Relaxed surfaces of Mo2Se4Te3Li5Na (P312)

Miller indices refer to the conventional cell with roughly a = 7.1 Å, c = 14.8 Å. A slab's termination, or an adsorbate's site, needn't be the most stable one. Unless it was free, the lattice is the bulk crystal's, which may come from another functional.

A (20-21) slab (40 Li, 16 Mo, 8 Na, 32 Se and 24 Te atoms), relaxed in r2SCAN+rVV10 with the first 47 atoms held:
120
Lattice="7.1199 0 0 3.5599 30.4495 0 0 0 26.7941" pbc="T T F"
Li 2.4 7.3 11.168
Te 1.765 12.243 11.185
Te 5.36 12.244 11.176
Te 3.554 27.474 11.151
Se 7.12 27.599 11.197
Se 4.77 8.174 11.434
Na 3.56 18.501 11.415
Li 7.12 8.845 11.517
Se 5.993 19.769 11.67
Se 3.56 0.353 11.859
Te 7.125 0.486 11.867
Te 5.354 15.704 11.901
Te 8.88 15.706 11.891
Li 8.345 20.66 11.852
Li 5.895 22.313 12.194
Se 8.247 23.203 12.38
Li 3.56 3.566 12.524
Se 5.898 4.344 12.636
Na 3.56 24.467 12.648
Li 1.175 5.217 12.904
Li 5.945 6.871 13.246
Se 1.222 7.778 13.346
Mo 7.12 28.804 13.448
Mo 3.56 28.785 13.541
Li 3.56 8.537 13.552
Mo 1.862 13.55 13.587
Mo 5.258 13.55 13.587
Li 7.12 18.692 13.553
Se 2.349 19.34 13.743
Li 4.72 20.247 13.845
Te 7.114 11.625 14.17
Se 3.56 11.75 14.216
Li 9.52 21.901 14.187
Te 5.36 26.845 14.195
Te 8.885 26.843 14.204
Na 7.12 2.652 14.434
Se 4.77 22.774 14.453
Li 7.12 23.445 14.536
Se 2.433 3.92 14.689
Li 4.785 4.811 14.871
Se 3.56 14.953 14.879
Te 7.125 15.086 14.886
Te 5.354 30.304 14.92
Te 8.88 30.306 14.91
Li 2.335 6.464 15.213
Se 4.687 7.354 15.399
Li 3.56 18.167 15.543
Se 7.482 12.638 7.044
Te 9.291 27.456 7.084
Se 5.981 20.635 7.56
Li 3.915 19.487 7.753
Li 8.261 21.592 7.784
Te 3.86 12.435 8.067
Li 6.007 23.083 8.12
Te 1.977 0.434 8.335
Mo 5.968 14.107 8.313
Se 8.292 24.085 8.289
Te 5.665 27.464 8.279
Te 3.755 15.871 8.383
Mo 7.732 29.142 8.352
Na 3.649 3.618 8.487
Se 5.933 5.153 8.556
Mo 1.653 14.057 8.619
Li 7.312 10.775 8.732
Mo 3.444 29.103 8.74
Te 5.554 0.911 8.78
Se 7.34 16.092 8.842
Li 3.312 25.052 8.828
Li 1.06 6.074 8.857
Se 1.012 8.596 9.241
Li 5.918 7.479 9.256
Li 7.12 19.48 9.426
Se 2.384 20.21 9.506
Na 3.443 9.787 9.641
Li 4.795 21.114 9.799
Li 9.481 22.736 10.144
Se 4.763 23.645 10.235
Li 7.067 4.024 10.449
Mo 3.703 14.131 10.482
Li 7.126 24.465 10.47
Se 2.318 4.772 10.64
Mo 6.985 14.211 10.558
Mo 5.548 29.32 10.581
Mo 8.691 29.391 10.659
Li 4.718 5.576 10.764
Na 7.121 8.787 15.724
Se 5.917 18.99 15.752
Li 8.302 19.83 15.969
Li 3.617 2.527 16.386
Mo 3.58 12.984 16.442
Li 5.897 21.542 16.359
Mo 7.139 12.916 16.531
Se 8.308 22.517 16.5
Mo 5.161 28.148 16.539
Mo 9.017 28.159 16.541
Li 3.6 23.335 16.659
Li 1.261 4.1 16.836
Se 5.886 3.602 16.966
Se 3.533 26.377 17.182
Li 3.387 8.365 17.283
Te 1.844 11.031 17.322
Li 5.375 6.048 17.372
Te 5.326 11.084 17.357
Na 7.217 17.19 17.485
Te 7.115 26.516 17.609
Se 1.421 6.541 17.72
Se 2.449 18.576 17.778
Se 3.52 29.568 17.828
Te 1.825 14.403 17.931
Te 5.346 14.47 17.899
Li 4.684 19.586 17.891
Li 7.192 1.696 17.953
Li 9.563 21.047 18.14
Te 7.045 29.249 18.199
Se 4.643 22.003 18.537
Se 2.315 2.417 18.565
Li 4.209 3.895 18.732
Na 6.974 23.312 18.834
Se 3.405 6.452 19.116
Li 1.628 4.638 19.457

A (10-11) slab (20 Li, 8 Mo, 4 Na, 16 Se and 12 Te atoms), relaxed in r2SCAN+rVV10 with the first 36 atoms held:
60
Lattice="7.1199 0 0 3.5599 16.1341 0 0 0 30.9407" pbc="T T F"
Te 8.88 14.23 11.845
Na 7.12 0.932 11.9
Te 5.354 14.227 11.854
Se 2.433 2.129 12.388
Li 4.785 2.97 12.733
Mo 5.258 11.796 13.108
Mo 8.982 11.796 13.108
Te 7.114 9.796 13.32
Li 2.335 4.53 13.378
Se 3.56 9.91 13.389
Se 4.687 5.37 13.728
Li 3.56 0.719 14.036
Na 7.12 6.562 14.228
Se 5.909 1.32 14.344
Li 1.16 2.192 14.614
Se 3.56 12.932 14.639
Te 7.125 13.062 14.671
Li 5.96 3.752 15.26
Se 1.21 4.561 15.684
Mo 3.56 10.672 15.826
Li 3.56 5.204 15.891
Mo 7.12 10.636 15.913
Li 3.56 15.965 15.893
Se 2.338 0.574 16.148
Te 5.325 8.604 16.201
Te 8.92 8.608 16.192
Li 4.735 1.381 16.575
Li 2.385 2.942 17.22
Se 4.782 3.814 17.488
Te 5.32 11.874 17.543
Te 8.914 11.87 17.552
Na 7.12 14.709 17.598
Li 7.12 4.521 17.833
Se 9.553 15.907 18.086
Li 1.225 0.614 18.431
Li 5.895 2.174 19.076
Te 3.555 12.839 7.71
Se 7.111 12.387 8.021
Mo 5.684 14.146 9.044
Mo 8.544 14.142 9.041
Se 3.555 0.001 9.051
Te 3.551 15.909 9.086
Mo 3.561 12.867 10.378
Mo 7.109 12.572 10.537
Te 5.223 10.643 10.608
Te 9.009 10.651 10.604
Se 1.131 2.999 19.485
Li 3.563 14.353 19.729
Na 3.591 4.207 19.985
Se 5.949 15.038 20.127
Li 8.361 15.933 20.388
Li 2.351 1.307 21.039
Li 7.45 13.44 21.175
Se 4.751 2.147 21.526
Li 7.152 2.743 21.722
Se 9.538 14.228 21.924
Li 4.686 15.134 22.302
Li 6.021 0.389 22.872
Se 1.154 1.265 23.339
Li 3.306 2.176 23.47

A (21-30) slab (50 Li, 20 Mo, 10 Na, 40 Se and 30 Te atoms), relaxed in r2SCAN+rVV10 with the first 60 atoms held:
150
Lattice="14.9093 0 0 0 18.8375 0 0 0 26.5256" pbc="T T F"
Li 8.299 3.123 11.279
Mo 0 9.419 11.315
Na 4.409 9.419 11.315
Na 10.501 9.419 11.315
Se 9.208 15.68 11.258
Mo 0 0.062 11.387
Se 5.701 3.144 11.375
Li 6.61 15.696 11.355
Te 1.767 7.382 11.713
Te 13.142 7.38 11.702
Te 1.767 16.821 11.683
Te 13.142 16.831 11.687
Li 5.028 5.382 12.092
Li 9.882 5.382 12.092
Li 6.61 11.628 12.071
Se 9.208 11.72 12.105
Li 8.299 17.917 12.124
Se 5.701 17.99 12.058
Mo 0 12.814 12.391
Mo 0 3.271 12.498
Se 5.701 13.85 12.843
Se 1.635 1.346 12.869
Li 4.917 1.346 12.869
Li 9.993 1.346 12.869
Se 13.274 1.346 12.869
Se 9.208 7.584 12.913
Li 6.61 7.66 12.851
Te 1.767 10.781 12.88
Te 13.142 10.773 12.888
Li 8.299 13.943 12.873
Se 9.208 3.57 13.589
Li 8.299 9.851 13.61
Mo 0 16.146 13.646
Na 4.409 16.146 13.646
Na 10.501 16.146 13.646
Li 6.61 3.586 13.685
Mo 0 6.79 13.717
Se 5.701 9.872 13.706
Te 1.767 4.711 14.014
Te 13.142 4.721 14.017
Te 1.767 14.11 14.043
Te 13.142 14.107 14.033
Se 5.701 5.88 14.389
Li 5.028 12.11 14.423
Li 9.882 12.11 14.423
Li 6.61 18.356 14.402
Se 9.208 18.447 14.436
Li 8.299 5.808 14.455
Mo 0 0.704 14.722
Mo 0 9.998 14.829
Se 5.701 1.74 15.174
Li 8.299 1.833 15.203
Se 1.635 8.073 15.2
Li 4.917 8.073 15.2
Li 9.993 8.073 15.2
Se 13.274 8.073 15.2
Se 9.208 14.312 15.244
Li 6.61 14.387 15.181
Te 1.767 17.509 15.211
Te 13.142 17.501 15.218
Li 5.834 16.518 7.122
Se 8.062 17.569 7.444
Li 10.059 10.979 7.699
Te 13.041 10.766 7.945
Te 13.68 15.62 7.941
Se 6.079 0.061 8.009
Te 1.911 0.6 8.079
Te 2 10.622 8.12
Se 8.967 13.101 8.112
Te 1.493 15.63 8.065
Te 12.981 0.528 8.179
Li 6.464 12.977 8.204
Li 8.333 1.036 8.261
Se 1.477 7.015 8.294
Se 13.169 7.118 8.514
Li 10.481 6.9 8.663
Se 9.174 8.984 8.819
Mo 14.851 9 8.856
Li 7.992 15.226 8.926
Li 6.666 9.027 8.955
Se 5.262 15.12 8.977
Mo 0.042 17.812 9.066
Na 10.834 2.747 9.241
Li 3.638 6.651 9.38
Na 4.075 2.092 9.462
Se 5.647 11.182 9.64
Li 9.629 17.507 9.63
Mo 14.902 1.695 9.697
Se 9.219 4.954 9.669
Li 8.252 11.239 9.747
Mo 0.028 11.477 9.662
Li 6.774 4.907 9.829
Li 4.885 17.384 9.79
Mo 14.898 6.121 10.104
Mo 0.028 15.069 10.309
Te 1.682 3.914 10.374
Te 13.239 3.925 10.424
Se 5.755 7.079 10.372
Li 9.936 13.451 10.384
Se 9.217 0.907 10.532
Li 8.349 7.237 10.451
Li 6.705 0.862 10.586
Se 1.712 13.256 10.597
Li 4.677 13.3 10.569
Se 13.241 13.26 10.554
Li 8.44 16.553 15.775
Na 4.193 4.056 15.921
Na 10.647 4.232 15.897
Mo 0.047 13.336 15.946
Mo 14.886 3.946 15.961
Se 9.124 10.309 16.074
Li 6.405 10.433 16.07
Se 5.98 16.628 16.345
Te 13.051 1.91 16.41
Te 1.862 11.303 16.373
Te 1.719 1.894 16.521
Li 10.304 0.144 16.556
Li 7.782 8.347 16.697
Te 13.346 11.252 16.663
Li 8.161 12.546 16.716
Li 6.284 6.202 16.817
Se 5.682 12.706 16.821
Li 5.471 0.074 16.94
Se 9.17 6.343 16.974
Mo 14.904 7.622 16.992
Li 10.759 15.067 17.019
Li 4.455 14.779 17.126
Mo 14.864 16.174 17.176
Mo 14.802 18.802 17.188
Li 6.276 2.68 17.425
Se 13.22 14.415 17.448
Se 5.567 8.548 17.536
Se 1.712 14.504 17.473
Te 1.591 5.519 17.836
Se 8.851 2.177 17.854
Te 13.779 5.15 18.058
Mo 0.442 9.638 18.068
Na 10.167 8.8 18.214
Li 7.641 17.284 18.201
Se 10.299 17.166 18.254
Se 5.38 4.641 18.491
Li 7.922 4.71 18.452
Na 4.389 10.884 18.465
Te 13.098 8.588 18.905
Se 7.151 0.842 18.961
Li 4.538 6.908 18.975
Te 13.286 17.476 19.074
Te 1.213 17.573 19.227
Li 9.557 0.315 19.434
Te 2.227 9.152 19.829
